Relaxed crystal structures

BrCl (Pbam), relaxed in r2SCAN+rVV10:
{"group": "Pbam", "cell": {"a": 4.171, "b": 8.471, "c": 6.466}, "sites": [["Br", "4g", 0.1513, 0.1178, 0], ["Cl", "4h", 0.6173, 0.1036, 0.5]]}

BrCl (C2/m), relaxed in r2SCAN+rVV10:
{"group": "C2/m", "cell": {"a": 10.206, "b": 22.753, "c": 3.952, "beta": 120.71}, "sites": [["Br", "4i", 0.1829, 0, 0.0075], ["Br", "8j", 0.2523, 0.1992, -0.0041], ["Cl", "4g", 0, 0.0783, 0], ["Cl", "8j", 0.3338, 0.0734, 0.0058]]}

BrCl3 (C2/m), relaxed in r2SCAN+rVV10:
{"group": "C2/m", "cell": {"a": 10.349, "b": 12.482, "c": 3.834, "beta": 118.3}, "sites": [["Br", "4i", 0.1881, 0, 0.0059], ["Cl", "4g", 0, 0.1409, 0], ["Cl", "8j", 0.3337, 0.1325, 0.0059]]}

BrCl (P-1), relaxed in r2SCAN+rVV10:
{"group": "P-1", "cell": {"a": 3.956, "b": 6.803, "c": 13.774, "alpha": 75.94, "beta": 99.46, "gamma": 94.59}, "sites": [["Br", "2i", -0.1815, -0.1237, 0.1205], ["Br", "2i", 0.3225, 0.0073, 0.4244], ["Br", "2i", -0.1156, -0.4915, 0.4164], ["Cl", "2i", 0.0246, 0.2283, 0.0396], ["Cl", "2i", -0.3169, -0.0086, 0.2521], ["Cl", "2i", -0.3644, -0.4508, 0.1833]]}

BrCl (P-1), relaxed in r2SCAN+rVV10:
{"group": "P-1", "cell": {"a": 4.019, "b": 6.716, "c": 21.721, "alpha": 82.78, "beta": 94.85, "gamma": 93.34}, "sites": [["Br", "2i", -0.2167, -0.0907, 0.0739], ["Br", "2i", 0.2479, 0.0898, 0.2609], ["Br", "2i", -0.1746, -0.428, 0.241], ["Br", "2i", 0.1193, 0.0206, 0.4528], ["Br", "2i", -0.3912, -0.4796, 0.4517], ["Cl", "2i", 0.0076, 0.238, 0.0283], ["Cl", "2i", -0.3937, 0.0417, 0.1575], ["Cl", "2i", -0.4248, -0.4104, 0.1107], ["Cl", "2i", 0.5712, 0.063, 0.347], ["Cl", "2i", 0.0591, -0.4446, 0.3365]]}

BrCl (P2), relaxed in r2SCAN+rVV10:
{"group": "P2", "cell": {"a": 11.143, "b": 11.151, "c": 3.915, "beta": 110.91}, "sites": [["Br", "2e", 0.1739, 0, -0.0439], ["Br", "2e", 0.314, 0.4198, -0.2022], ["Br", "2e", 0.3436, 0.606, -0.4097], ["Br", "1a", 0, 0.4005, 0], ["Cl", "1a", 0, 0.5962, 0], ["Cl", "1a", 0, 0.1588, 0], ["Cl", "1a", 0, 0.8599, 0], ["Cl", "2e", 0.3207, 0.1369, -0.0769], ["Cl", "2e", 0.2774, 0.8261, -0.1115]]}

BrCl (P-1), relaxed in r2SCAN+rVV10:
{"group": "P-1", "cell": {"a": 8.031, "b": 8.844, "c": 7.144, "alpha": 101.37, "beta": 94.68, "gamma": 97.49}, "sites": [["Br", "2i", 0.1791, 0.175, 0.0228], ["Cl", "2i", 0.1504, -0.1246, -0.0303], ["Cl", "2i", 0.4556, 0.1906, -0.0049], ["Cl", "2i", 0.1758, 0.4338, 0.0752], ["Cl", "2i", 0.0807, 0.1026, 0.5125], ["Br", "2i", 0.5693, 0.1201, 0.4754], ["Br", "2i", 0.2182, 0.594, 0.6261], ["Br", "2i", 0.3501, 0.3715, 0.5663]]}

BrCl (C2/m), relaxed in r2SCAN+rVV10:
{"group": "C2/m", "cell": {"a": 10.348, "b": 38.262, "c": 4.02, "beta": 123.74}, "sites": [["Br", "4i", 0.1865, 0, 0.0289], ["Br", "8j", 0.2971, 0.111, 0.4189], ["Br", "8j", 0.2558, 0.2229, 0.137], ["Cl", "4g", 0, 0.0458, 0], ["Cl", "8j", 0.3307, 0.0447, 0.0193], ["Cl", "8j", 0.2785, 0.1611, 0.6459]]}

BrCl (P1), relaxed in r2SCAN+rVV10:
{"group": "P1", "cell": {"a": 11.926, "b": 9.855, "c": 3.945, "alpha": 99.47, "beta": 110.46, "gamma": 82.64}, "sites": [["Br", "1a", 0.1739, 0, -0.0439], ["Br", "1a", -0.1849, 0.072, -0.3411], ["Br", "1a", 0.3346, 0.3243, -0.5268], ["Br", "1a", -0.3965, 0.4315, 0.2472], ["Br", "1a", 0.285, 0.5383, -0.2484], ["Br", "1a", -0.4829, 0.6842, 0.0789], ["Br", "1a", -0.0368, 0.4311, -0.0097], ["Cl", "1a", -0.1377, 0.6158, 0.1513], ["Cl", "1a", 0.0801, 0.1998, -0.3282], ["Cl", "1a", -0.0331, 0.9204, -0.0684], ["Cl", "1a", 0.3644, 0.0411, 0.0339], ["Cl", "1a", -0.3777, 0.2004, 0.2997], ["Cl", "1a", 0.2333, 0.7865, 0.215], ["Cl", "1a", -0.3467, 0.8373, 0.3282]]}

BrCl (P-1), relaxed in r2SCAN+rVV10:
{"group": "P-1", "cell": {"a": 4.018, "b": 6.62, "c": 21.951, "alpha": 85.39, "beta": 95.14, "gamma": 91.75}, "sites": [["Br", "2i", -0.2041, -0.0903, 0.0727], ["Cl", "2i", 0.2636, 0.0627, 0.269], ["Br", "2i", -0.1934, -0.4395, 0.2445], ["Br", "2i", 0.1169, 0.0133, 0.4532], ["Br", "2i", -0.3818, -0.487, 0.4525], ["Cl", "2i", 0.0408, 0.2393, 0.0273], ["Cl", "2i", -0.3332, 0.062, 0.1553], ["Cl", "2i", -0.4223, -0.4008, 0.1039], ["Cl", "2i", 0.562, 0.0425, 0.3483], ["Br", "2i", 0.0795, -0.4616, 0.343]]}
